Relaxed crystal structures

Cu3PS4 (Pmn21), no spin, relaxed in r2SCAN:
{"group": "Pmn2_1", "cell": {"a": 7.219, "b": 6.291, "c": 6.039}, "sites": [["Cu", "4b", 0.247, 0.3248, 0.003], ["Cu", "2a", 0, 0.1515, 0.4953], ["P", "2a", 0, 0.8256, -0.0073], ["S", "2a", 0, 0.8213, 0.3373], ["S", "2a", 0, 0.1355, 0.8722], ["S", "4b", 0.2628, 0.332, 0.3771]]}

CuPN2 (I-42d), no spin, relaxed in r2SCAN:
{"group": "I-42d", "cell": {"a": 4.461, "c": 7.692}, "sites": [["P", "4a", 0, 0, 0], ["Cu", "4b", 0, 0, 0.5], ["N", "8d", 0.1659, 0.25, 0.125]]}
